Relaxed structures: amorphous SiO2/HfO2 with an oxide layer of 75% Ce and 25% Zr

Each slab has the added oxide between SiO2 below and HfO2 above. Learned potentials melted, quenched and relaxed it. DFT then relaxed only its middle, for up to 12 steps.

A slab (Ce6Hf24O112Si24Zr2), relaxed in r2SCAN:
168
Lattice="10.5 0 0 0 10.5 0 0 0 29" pbc="T T F"
O 10.09 9.16 5.036
O 9.346 1.275 5.12
O 10.116 6.56 5.105
O 9.196 4.045 5.252
O 2.081 8.043 5.345
Si 0.441 7.893 5.617
O 7.469 5.895 5.786
Si 9.2 10.285 5.812
Si 9.087 5.543 5.897
O 4.703 9.292 5.936
O 7.614 9.796 5.908
Si 9.341 2.633 6.041
O 5.853 1.203 6.102
O 4.55 5.86 6.093
Si 3.198 8.731 6.418
Si 6.062 10.117 6.447
O 5.995 3.833 6.563
Si 6.083 5.442 6.559
O 0.166 2.857 6.943
Si 6.465 2.39 7.045
O 8.076 2.392 7.021
O 2.293 9.936 7.012
O 10.027 10.475 7.217
Si 3.392 6.002 7.294
O 0.282 7.858 7.259
O 1.754 5.787 7.36
O 9.614 5.577 7.473
O 3.493 7.612 7.57
Si 1.002 10.329 7.911
O 6.267 6.156 8.002
Si 0.398 6.431 8.069
O 6.15 9.936 8.064
O 3.85 4.76 8.263
O 1.461 1.271 8.493
Si 0.568 2.601 8.485
O 6.029 2.026 8.563
O 1.467 3.785 9.103
Si 6.14 0.538 9.223
Si 6.617 7.07 9.324
O 7.89 7.979 9.322
O 0.715 9.54 9.283
O 9.819 2.148 9.425
Si 3.014 4.08 9.612
O 0.768 6.829 9.584
O 5.213 7.936 9.73
O 3.685 2.615 9.942
O 4.659 0.118 10.054
O 7.378 0.438 10.217
Si 1.139 8.285 10.216
O 6.662 5.902 10.497
O 2.719 8.536 10.501
Si 4.305 8.896 10.601
Ce 9.44 0.534 10.729
Si 4.12 1.521 11.039
O 2.879 4.834 11.045
O 10.457 8.578 11.302
O 5.517 1.919 11.738
O 8.923 6.403 11.794
O 9.051 2.384 11.95
Si 7.41 5.853 11.899
O 3.003 0.912 11.982
O 4.764 9.025 12.122
Si 10.032 7.398 12.387
O 7.219 4.383 12.604
O 0.983 6.759 12.589
O 8.12 10.432 12.756
O 0.108 0.097 13.032
Zr 7.072 2.126 12.987
O 1.075 2.52 13.109
Ce 1.94 4.933 13.149
O 6.613 6.746 13.058
Si 10.011 2.991 13.166
O 10.274 4.571 13.281
Ce 6.323 9.107 13.543
O 9.315 8.271 13.583
Zr 2.056 0.682 13.809
Si 9.363 9.909 13.757
O 2.305 9.187 14.237
O 6.22 0.663 14.313
O 8.938 2.492 14.332
Hf 6.063 5.1 14.28
O 4.133 5.203 14.321
O 6.073 3.107 14.418
O 3.537 1.335 14.947
O 2.065 6.443 14.995
Si 2.026 8.041 15.332
O 8.974 10.249 15.284
O 6.03 8.536 15.471
O 0.854 1.207 15.603
O 2.032 3.705 15.601
Hf 5.216 1.781 15.871
O 6.805 5.749 15.968
O 0.581 8.296 16.014
Hf 8.961 1.603 16.17
Si 1.329 2.504 16.45
Ce 3.291 5.205 16.529
O 3.183 8.116 16.52
O 7.158 2.152 16.707
O 4.745 3.623 16.676
O 10.293 3.094 16.826
Hf 6.56 7.507 17.026
O 4.774 0.6 17.623
Ce 10.214 9.095 17.712
O 8.294 7.991 17.82
O 9.242 0.579 17.91
O 2.039 2.271 17.89
O 5.291 6.067 17.988
Hf 3.591 9.37 18.007
Ce 6.708 4.173 18.142
O 1.528 5.318 18.098
O 8.742 5.441 18.186
O 1.704 10.117 18.172
O 5.411 8.566 18.337
Hf 10.246 4.165 18.619
O 8.435 3.056 18.962
O 5.466 2.925 19.329
O 0.028 7.724 19.384
O 3.202 7.947 19.445
Hf 1.635 1.114 19.569
Hf 5.349 1.076 19.588
Hf 1.776 6.501 19.749
Hf 8.588 6.801 19.722
Hf 8.926 1.334 19.768
O 0.204 2.55 19.804
Hf 5.158 6.975 19.814
O 3.521 0.264 20.063
O 7.122 0.373 20.111
O 6.921 5.325 20.123
O 6.976 7.811 20.142
O 0.003 0.027 20.188
O 3.522 5.526 20.232
O 10.489 5.342 20.258
O 1.755 1.282 21.843
O 5.267 1.276 21.847
O 8.767 1.281 21.845
O 1.75 6.529 21.84
O 5.266 6.526 21.842
O 8.754 6.532 21.843
O 1.756 4.006 22.034
O 5.258 4 22.032
O 8.756 4.005 22.036
O 1.761 9.256 22.029
O 5.263 9.253 22.035
O 8.762 9.254 22.04
Hf 0.005 5.124 22.324
Hf 3.507 5.119 22.321
Hf 7.007 5.123 22.326
Hf 0.011 10.376 22.327
Hf 3.512 10.372 22.326
Hf 7.014 10.372 22.329
Hf 1.756 2.539 23.425
Hf 5.259 2.538 23.426
Hf 8.759 2.538 23.426
Hf 1.758 7.789 23.42
Hf 5.261 7.786 23.424
Hf 8.76 7.786 23.427
O 0.012 1.248 23.8
O 3.509 1.247 23.794
O 7.015 1.248 23.798
O 0.005 6.498 23.796
O 3.508 6.496 23.786
O 7.009 6.497 23.799
O 0.006 3.69 23.853
O 3.508 3.688 23.851
O 7.005 3.689 23.855
O 0.014 8.939 23.853
O 3.509 8.936 23.852
O 7.009 8.938 23.857

A slab (Ce6Hf24O112Si24Zr2), relaxed in r2SCAN:
168
Lattice="10.5 0 0 0 10.5 0 0 0 30" pbc="T T F"
O 8.869 8.301 5.492
O 10.175 5.834 5.613
O 0.759 0.532 5.749
O 6.502 7.397 5.739
O 6.655 10.052 5.742
O 0.396 3.266 5.795
O 6.299 2.237 5.878
O 8.28 4 5.893
O 0.887 8.255 6.053
Si 7.415 8.677 6.136
Si 10.03 7.358 6.179
Si 9.808 4.388 6.287
O 5.803 4.938 6.291
Si 6.811 3.659 6.485
Si 0.844 1.93 6.6
Si 6.358 0.833 6.723
Si 0.954 9.727 6.735
Si 6.037 6.415 6.934
O 2.39 1.992 7.163
O 4.859 0.7 7.439
O 2.43 9.941 7.403
O 7.738 0.859 7.622
O 4.779 7.23 7.576
O 9.678 7.114 7.743
O 10.222 1.77 7.799
O 7.6 8.695 7.778
O 10.159 9.803 7.757
Si 3.263 0.778 7.873
O 9.866 4.404 7.902
O 6.827 3.411 8.081
O 7.197 6.24 8.093
Si 9.21 0.554 8.268
Si 8.287 7.394 8.511
O 2.878 5.903 8.643
O 1.679 3.64 8.928
O 4.265 3.652 8.9
Si 3.914 7.117 8.919
Si 0.162 4.082 9.254
O 2.969 8.377 9.336
Si 5.833 3.414 9.397
Si 2.958 4.481 9.424
O 3.132 0.936 9.454
O 9.009 0.379 9.851
O 5.902 1.944 10.11
O 8.46 7.504 10.097
O 10.106 2.87 10.222
O 0.228 5.336 10.239
O 4.886 6.884 10.166
O 0.381 8.276 10.19
O 6.314 4.363 10.647
Si 1.925 8.414 10.567
Si 2.844 0.67 10.993
O 2.905 4.747 11.024
Si 9.624 7.889 11.169
O 2.1 9.806 11.341
Si 8.681 0.188 11.407
Si 5.777 1.234 11.544
O 1.773 1.771 11.53
Si 0.264 2.356 11.592
O 2.31 7.253 11.633
O 7.093 0.294 11.707
O 4.303 0.57 11.695
O 9.158 9.257 11.937
Hf 1.146 5.578 11.985
Si 6.759 4.908 12.137
O 6.712 6.518 12.098
O 9.576 1.359 12.223
Ce 4.526 6.728 12.197
O 10.108 6.849 12.293
O 0.442 3.572 12.678
O 8.037 4.149 12.758
O 5.816 2.154 12.874
O 5.478 4.81 13.253
O 4.298 8.462 13.465
O 2.339 5.262 13.673
Ce 9.062 3.067 14.286
Si 5.353 2.134 14.422
O 3.934 2.9 14.732
Zr 1.794 3.682 14.674
O 0.732 1.909 14.928
O 10.338 4.393 15.073
O 5.415 0.714 15.213
O 6.577 3.015 15.153
O 6.177 7.336 15.344
Ce 5.129 5.027 15.431
Ce 4.621 8.895 15.401
O 3.705 6.631 15.838
O 8.769 1.376 16.033
O 2.488 4.233 16.563
Hf 0.212 1.255 16.762
O 6.498 5.391 16.981
O 2.87 8.785 17.01
Ce 6.879 1.548 17.089
O 2.255 1.036 17.225
Hf 7 7.4 17.203
O 5.904 9.17 17.246
Ce 2.323 6.478 17.426
O 5.168 3.181 17.483
O 0.043 2.913 17.649
Hf 3.23 2.708 17.708
O 8.674 8.263 17.7
O 7.805 3.157 18.322
O 0.314 10.261 18.265
O 7.543 0.254 18.65
O 4.027 5.67 18.64
Zr 2.461 9.823 18.615
O 0.541 5.433 18.731
O 4.333 0.613 18.758
Hf 6.239 4.462 18.876
O 8.047 5.523 18.989
Hf 9.633 3.991 19.082
O 6.12 7.315 19.055
O 1.703 7.823 19.144
Hf 9.118 9.531 19.226
Hf 5.822 9.531 19.357
O 3.002 2.915 19.568
O 4.005 8.659 19.856
O 5.764 3.059 20.202
O 0.068 2.691 20.301
O 9.684 7.888 20.311
O 7.462 8.849 20.341
Hf 0.683 6.558 20.421
Hf 4.242 6.709 20.357
Hf 4.401 1.773 20.52
Hf 7.834 6.865 20.495
O 2.044 0.567 20.695
O 9.841 0.236 20.881
Si 0.57 1.31 20.905
O 5.978 5.675 20.882
O 5.68 0.223 20.975
O 9.521 5.374 20.967
O 2.518 5.825 20.985
O 0.702 1.504 22.595
O 4.206 1.5 22.595
O 7.71 1.503 22.599
O 0.706 6.755 22.607
O 4.208 6.75 22.604
O 7.713 6.752 22.603
O 0.709 4.228 22.803
O 4.205 4.223 22.793
O 7.711 4.226 22.798
O 0.71 9.475 22.795
O 4.211 9.473 22.789
O 7.714 9.475 22.793
Hf 2.46 0.09 23.075
Hf 5.962 0.09 23.078
Hf 9.461 0.094 23.081
Hf 2.458 5.342 23.091
Hf 5.958 5.341 23.084
Hf 9.46 5.344 23.092
Hf 0.707 2.752 24.185
Hf 4.206 2.752 24.18
Hf 7.708 2.755 24.185
Hf 0.711 8.008 24.19
Hf 4.212 8.006 24.185
Hf 7.713 8.007 24.186
O 2.456 1.459 24.546
O 5.957 1.459 24.551
O 9.458 1.462 24.556
O 2.46 3.901 24.618
O 5.955 3.901 24.608
O 9.457 3.903 24.617
O 2.46 6.713 24.561
O 5.963 6.711 24.556
O 9.46 6.714 24.565
O 2.463 9.156 24.608
O 5.961 9.153 24.607
O 9.461 9.158 24.613

A slab (Ce6Hf24O112Si24Zr2), relaxed in r2SCAN:
168
Lattice="10.5 0 0 0 10.5 0 0 0 29" pbc="T T F"
O 4.819 0.511 5.207
O 2.461 5.691 5.37
O 5.513 8.206 5.359
O 10.147 10.12 5.447
O 2.208 0.648 5.535
O 5.112 5.533 5.547
O 7.657 6.452 5.512
O 1.726 8.403 5.474
O 7.354 10.024 5.474
O 3.628 3.132 5.561
O 10.402 6.494 5.741
Si 5.764 9.775 5.802
Si 3.611 1.467 5.883
Si 3.704 4.766 5.973
Si 6.106 6.777 5.95
Si 1.471 6.856 6.008
Si 1.202 9.896 5.953
Si 8.765 9.824 6.291
Si 8.962 6.721 6.482
O 8.879 8.307 6.887
O 5.441 9.821 7.409
O 8.666 0.412 7.481
O 3.866 1.414 7.484
O 8.414 3.063 7.629
O 3.632 4.993 7.594
O 1.766 6.825 7.617
O 6.324 6.992 7.556
O 1.096 9.805 7.558
O 8.94 5.704 7.762
Si 5.03 0.634 8.3
Si 7.987 1.631 8.278
O 6.371 1.542 8.351
Si 3.048 6.274 8.438
Si 8.961 4.293 8.559
O 4.09 7.516 8.637
O 0.04 3.918 8.919
Si 5.641 7.099 8.999
Si 0.76 10.333 9.046
O 0.754 1.447 9.07
O 9.85 9.59 9.421
O 4.433 0.232 9.699
O 8.442 1.52 9.836
O 7.914 4.406 9.799
O 6.212 8.373 9.83
Si 0.801 2.844 9.913
O 2.514 5.833 9.897
O 5.865 5.784 9.889
O 1.711 9.877 10.269
O 2.359 3.078 10.416
O 5.143 3.463 10.532
O 9.513 7.114 10.614
Si 6.506 4.441 10.747
Si 9.511 8.712 10.698
O 10.271 2.778 11.184
Si 4.392 0.069 11.29
Si 8.738 2.204 11.262
Si 3.768 3 11.289
Si 6.517 8.812 11.322
O 8.093 9.173 11.381
Si 2.537 6.191 11.466
O 7.475 3.153 11.738
O 1.783 7.613 11.83
Si 1.848 9.287 11.799
O 3.55 9.309 11.765
O 5.917 10.247 11.781
O 3.898 1.473 11.879
O 4.059 6.391 11.89
O 10.439 9.108 12.005
O 1.532 5.234 12.287
O 6.389 5.168 12.315
O 8.785 1.212 12.542
O 6.218 7.757 12.495
Ce 10.233 6.559 12.615
O 3.762 3.776 12.717
Si 5.385 6.38 12.797
O 1.783 10.166 13.179
O 9.588 4.6 13.415
Ce 8.621 9.929 13.65
Ce 7.688 3.5 14.102
O 8.846 7.723 14.146
O 4.898 6.362 14.331
O 1.7 2.439 14.362
Zr 3.663 3.1 14.561
O 0.665 6.376 14.614
Hf 0.601 4.148 14.727
O 10.058 10.485 14.949
Zr 1.953 0.291 15.01
O 7.571 1.211 15.093
O 5.674 3.316 15.177
O 3.832 1.136 15.311
O 9.55 2.963 15.341
O 7.657 5.234 15.343
O 2.636 4.648 15.394
Ce 3.054 6.83 15.492
O 2.26 8.805 15.807
Hf 9.277 6.652 15.864
Hf 9.273 1.284 16.359
O 0.873 1.135 16.563
O 10.498 5.053 16.553
O 10.112 8.187 16.744
Ce 5.837 1.434 16.752
O 4.684 6.519 17.133
Ce 6.16 5.004 17.152
O 7.938 0.12 17.452
O 8 6.455 17.543
O 4.604 3.095 17.572
O 7.394 3.09 17.573
O 2.266 6.707 17.685
Hf 1.136 8.5 17.969
O 2.472 10.168 18.008
O 1.876 3.237 18.183
Hf 0.959 5.116 18.323
O 9.768 1.924 18.416
O 5.187 0.61 18.529
Hf 1.209 1.26 18.476
O 0.125 6.975 19.007
O 0.039 10.007 18.953
Hf 3.836 6.729 19.219
Hf 8.424 3.181 19.338
Hf 3.611 3.385 19.301
O 9.884 4.598 19.34
O 4.883 4.994 19.262
O 4.951 8.329 19.312
Hf 8.576 10.217 19.288
Hf 8.729 6.543 19.409
Hf 3.869 9.959 19.458
O 2.405 8.343 19.831
O 7.931 8.407 19.823
O 2.702 1.45 19.897
O 7.485 4.939 19.874
O 2.417 5.038 19.855
O 7.65 1.396 19.965
O 3.641 3.164 21.521
O 8.894 3.164 21.539
O 3.636 6.662 21.52
O 8.889 6.668 21.538
O 3.642 10.177 21.522
O 8.898 10.174 21.539
O 1.111 3.164 21.725
O 6.368 3.166 21.731
O 1.109 6.663 21.721
O 6.363 6.668 21.724
O 1.114 10.166 21.726
O 6.369 10.169 21.73
Hf 2.229 1.416 22.007
Hf 7.483 1.417 22.024
Hf 2.225 4.914 22.004
Hf 7.479 4.917 22.021
Hf 2.224 8.415 22.003
Hf 7.478 8.417 22.021
Hf 4.888 3.165 23.111
Hf 10.146 3.162 23.121
Hf 4.887 6.665 23.109
Hf 10.143 6.662 23.12
Hf 4.891 10.169 23.11
Hf 10.148 10.164 23.122
O 0.795 1.413 23.542
O 3.597 1.421 23.482
O 6.038 1.416 23.544
O 8.852 1.416 23.5
O 0.79 4.913 23.539
O 3.594 4.917 23.478
O 6.034 4.919 23.539
O 8.848 4.915 23.495
O 0.791 8.41 23.537
O 3.595 8.418 23.472
O 6.033 8.416 23.54
O 8.848 8.417 23.495

A slab (Ce6Hf24O112Si24Zr2), relaxed in r2SCAN:
168
Lattice="10.5 0 0 0 10.5 0 0 0 29" pbc="T T F"
O 3.032 5.545 5.04
O 3.666 2.724 5.117
O 1.016 7.548 5.075
O 8.821 7.913 5.342
O 10.329 9.98 5.266
O 4.324 0.111 5.502
O 6.169 8.656 5.465
O 1.853 0.997 5.648
O 6.963 6.157 5.705
Si 2.386 6.914 5.722
O 3.54 8.05 5.703
Si 10.304 8.427 5.744
O 9.912 2.078 5.762
Si 3.625 4.202 5.807
Si 3.38 1.358 5.969
Si 7.364 7.682 6.009
Si 4.714 9.126 6.046
Si 0.332 0.782 6.084
O 7.902 3.769 6.194
O 5.187 4.408 6.174
O 10.488 4.592 6.486
Si 9.413 3.357 6.629
Si 6.7 4.818 6.551
O 2.556 3.998 7.03
O 1.871 6.428 7.206
Si 1.29 4.928 7.442
O 10.494 8.426 7.374
O 3.558 1.579 7.576
O 7.48 7.823 7.608
O 4.841 9.188 7.648
O 0.295 0.471 7.688
O 9.469 2.91 8.19
O 6.757 5.049 8.163
Si 10.331 9.633 8.463
O 4.723 3.605 8.79
O 8.806 9.807 8.863
Si 4.126 2.104 8.961
O 0.866 4.53 8.956
Si 7.795 8.559 8.984
Si 5.113 9.775 9.146
O 5.144 0.893 9.311
Si 5.679 4.796 9.339
Si 10.023 3.756 9.503
O 4.684 6.065 9.572
O 6.543 9.278 9.599
O 0.71 9.136 9.723
O 8.318 7.394 9.904
O 3.001 2.22 10.158
O 9.098 4.926 10.152
O 2.229 6.984 10.228
O 4.204 9.136 10.327
O 10.249 2.708 10.713
O 6.411 4.421 10.73
Si 3.546 6.206 10.743
Si 1.088 7.985 10.829
Si 8.969 6.349 10.912
O 3.26 4.69 11.281
O 10.408 6.974 11.277
O 7.73 2.255 11.53
Si 3.427 3.097 11.482
O 4.975 2.605 11.746
Si 4.71 8.611 11.828
Si 6.486 3.251 11.876
Si 9.323 2.299 12.02
O 4.13 7.096 11.952
O 6.315 8.513 12.136
O 1.476 8.867 12.123
O 7.993 6.335 12.197
O 9.94 0.866 12.518
Ce 2.205 0.279 12.712
O 2.67 2.57 12.797
O 4 9.674 12.795
Si 7.144 7.44 13.062
O 9.344 3.374 13.224
O 6.491 3.64 13.447
O 6.007 6.691 13.925
O 8.305 8.214 13.965
Ce 9.366 10.358 14.476
O 1.236 0.202 14.621
O 3.953 0.91 14.653
Ce 4.448 2.985 14.712
O 8.103 1.324 14.879
Zr 8.263 3.454 14.932
O 7.977 5.48 15.322
O 3.645 5.502 15.409
O 0.371 6.486 15.419
Zr 8.988 7.155 15.728
Ce 5.723 5.976 15.882
O 6.215 3.544 16.062
Ce 2.712 0.312 16.22
O 3.101 2.703 16.245
O 9.775 3.349 16.189
O 6.856 7.815 16.219
O 9.848 9.056 16.177
Hf 2.081 6.534 16.27
O 2.817 8.514 16.308
O 1.87 5.099 17.775
O 8.784 7.251 17.822
O 8.146 2.12 18.023
O 4.872 4.758 18.038
O 4.668 7.354 17.966
O 4.51 10.072 17.963
O 4.794 2.212 18.129
O 1.25 2.402 18.139
O 8.182 4.663 18.145
O 1.33 7.5 18.07
Ce 6.541 8.725 18.087
O 1.409 10.107 18.09
Hf 9.816 3.287 18.158
O 8.395 9.919 18.206
Hf 3.075 3.388 18.307
Hf 6.497 3.353 18.392
Hf 10.132 8.758 18.381
Hf 3.081 8.614 18.51
Hf 4.755 0.825 19.642
Hf 8.234 0.82 19.649
Hf 1.348 6.035 19.616
Hf 4.852 6.016 19.62
Hf 8.433 6.045 19.572
O 6.667 7.107 19.603
Hf 1.236 0.945 19.671
O 3.024 1.946 19.848
O 9.943 1.936 19.806
O 10.192 4.667 19.841
O 6.517 1.936 19.918
O 3.081 7.162 19.934
O 10.118 7.241 19.89
O 3.058 4.622 20.043
O 6.461 9.921 20.023
O 6.487 4.615 20.085
O 3.07 9.902 20.112
O 10.15 9.927 20.073
O 1.31 0.535 21.738
O 4.817 0.536 21.733
O 8.32 0.531 21.742
O 1.306 5.782 21.738
O 4.816 5.781 21.734
O 8.312 5.781 21.738
O 1.31 3.257 21.927
O 4.813 3.26 21.927
O 8.311 3.253 21.927
O 1.315 8.51 21.929
O 4.819 8.512 21.918
O 8.321 8.507 21.929
Hf 3.061 4.378 22.22
Hf 6.565 4.378 22.221
Hf 10.06 4.376 22.22
Hf 3.068 9.629 22.216
Hf 6.571 9.629 22.216
Hf 10.067 9.63 22.227
Hf 1.313 1.793 23.319
Hf 4.815 1.794 23.316
Hf 8.313 1.793 23.322
Hf 1.311 7.043 23.318
Hf 4.814 7.046 23.311
Hf 8.314 7.041 23.32
O 3.069 0.505 23.683
O 6.565 0.506 23.685
O 10.068 0.504 23.699
O 3.062 2.946 23.747
O 10.061 2.945 23.747
O 3.062 5.757 23.684
O 6.565 5.756 23.69
O 10.062 5.752 23.69
O 3.068 8.196 23.741
O 6.562 8.197 23.741
O 6.562 2.947 23.751
O 10.065 8.194 23.754

A slab (Ce6Hf24O112Si24Zr2), relaxed in r2SCAN:
168
Lattice="10.5 0 0 0 10.5 0 0 0 30" pbc="T T F"
O 9.397 2.346 5.477
O 0.727 4.237 5.511
O 8.346 4.826 5.484
O 1.41 1.772 5.947
Si 9.644 3.925 5.879
O 10.32 10.194 5.968
O 6.551 6.678 6.091
O 3.377 3.662 6.154
Si 10.37 1.303 6.263
Si 1.814 3.294 6.357
O 2.364 9.515 6.472
Si 7.235 5.285 6.601
O 6.019 4.172 6.746
O 4.699 8.564 6.696
Si 0.819 9.331 6.923
O 4.219 6.012 7.016
Si 4.443 4.417 7.138
Si 5.361 7.169 7.083
O 0.429 7.787 7.251
O 9.6 4.135 7.466
Si 3.451 9.07 7.6
O 9.992 1.498 7.845
O 6.802 10.452 7.937
O 1.483 3.366 7.955
O 7.773 5.666 8.11
O 2.749 7.837 8.438
O 0.869 9.965 8.423
Si 0.24 4.218 8.584
Si 1.226 7.245 8.6
O 5.928 7.349 8.611
O 4.053 10.207 8.603
O 4.112 3.984 8.663
O 0.948 5.666 8.696
O 8.269 8.293 8.791
Si 5.541 0.224 8.973
Si 7.405 6.937 9.049
Si 10.428 0.563 9.098
Si 7.715 9.769 9.157
O 5.371 1.755 9.412
O 9.012 0.044 9.662
Si 5.256 3.365 9.701
O 6.809 3.919 9.677
O 9.749 3.772 9.854
O 0.901 7.705 10.13
O 6.411 9.984 10.205
O 0.784 1.134 10.353
Si 8.23 3.64 10.564
O 7.359 6.72 10.603
O 7.867 2.204 11.213
O 4.715 3.374 11.217
O 2.667 6.109 11.511
Si 1.852 7.508 11.467
O 2.973 8.702 11.557
O 8.299 4.718 11.787
Si 0.729 1.072 11.978
Si 7.373 6.051 12.072
Ce 6.029 1.562 12.21
O 9.815 0.447 12.389
O 4.474 0.171 12.483
O 0.818 2.566 12.558
O 5.916 5.694 12.624
O 0.823 7.721 12.713
O 1.839 0.197 12.784
Ce 3.903 4.908 12.845
Si 3.189 9.741 12.776
O 8.213 7.036 13.032
O 7.325 0.034 13.213
O 0.827 4.949 13.458
Si 8.815 0.59 13.63
Zr 10.046 6.477 13.666
O 5.362 2.968 13.824
Si 1.108 3.448 13.878
O 8.55 2.067 14.226
O 3.233 9.035 14.246
O 2.643 3.275 14.371
O 3.63 6.109 14.467
O 8.746 5.023 14.725
O 9.278 10.061 14.79
O 6.054 7.553 14.962
O 0.371 3.006 15.292
O 10.338 7.477 15.271
Ce 0.942 9.258 15.324
Ce 6.879 9.557 15.3
Si 5.58 2.607 15.397
O 5.838 1.005 15.541
Hf 8.867 3.395 15.707
Zr 3.954 7.577 15.753
O 6.805 3.54 15.94
Ce 7.103 6.072 16.054
O 1.802 0.744 16.443
Hf 2.316 2.811 16.421
O 4.312 2.801 16.387
O 2.172 8.03 16.481
O 5.008 9.199 16.68
O 8.123 7.978 16.779
O 5.044 6.021 16.948
O 7.707 10.4 17.117
O 1.843 4.596 17.195
O 8.656 4.794 17.293
O 10.298 9.649 17.465
Si 8.721 9.262 17.644
Ce 4.893 0.43 17.895
Hf 1.236 0.49 18.44
O 2.888 2.049 18.416
O 10.453 2.029 18.394
O 6.426 1.644 18.474
O 10.348 6.98 18.638
Hf 1.589 5.832 18.67
O 3.316 7.11 18.668
Hf 4.858 5.708 18.948
O 6.863 6.45 18.88
O 2.997 9.954 18.971
Hf 8.846 5.58 19.087
O 8.43 8.974 19.255
O 0.175 4.663 19.64
O 5.348 3.932 19.651
O 3.024 4.794 19.709
O 5.372 9.275 19.692
O 8.262 3.938 20.007
O 0.594 9.943 20.044
Hf 3.436 8.431 20.141
Hf 6.765 2.537 20.169
Hf 10.111 2.778 20.176
Hf 3.371 2.885 20.184
Hf 6.811 8.031 20.198
Hf 10.315 8.238 20.261
O 1.596 7.255 20.641
O 4.93 1.641 20.737
O 8.526 1.555 20.743
O 1.526 2.007 20.681
O 5.019 6.932 20.683
O 8.604 6.945 20.772
O 3.274 2.921 22.351
O 6.775 2.923 22.352
O 10.268 2.925 22.353
O 3.274 8.173 22.363
O 6.775 8.175 22.364
O 10.267 8.177 22.365
O 3.276 0.394 22.548
O 6.777 0.395 22.551
O 10.275 0.397 22.551
O 3.277 5.648 22.555
O 6.778 5.648 22.556
O 10.277 5.65 22.559
Hf 1.526 1.511 22.834
Hf 5.028 1.51 22.834
Hf 8.525 1.513 22.837
Hf 1.526 6.763 22.848
Hf 5.028 6.762 22.848
Hf 8.526 6.766 22.851
Hf 3.277 4.173 23.937
Hf 6.777 4.172 23.939
Hf 10.276 4.174 23.94
Hf 3.276 9.428 23.943
Hf 6.776 9.428 23.946
Hf 10.275 9.43 23.947
O 1.525 2.88 24.305
O 5.026 2.879 24.306
O 8.524 2.88 24.311
O 1.523 8.134 24.318
O 5.025 8.133 24.32
O 8.523 8.134 24.326
O 1.527 0.075 24.365
O 5.025 0.075 24.366
O 8.526 0.077 24.368
O 1.53 5.32 24.371
O 5.026 5.319 24.37
O 8.528 5.321 24.372
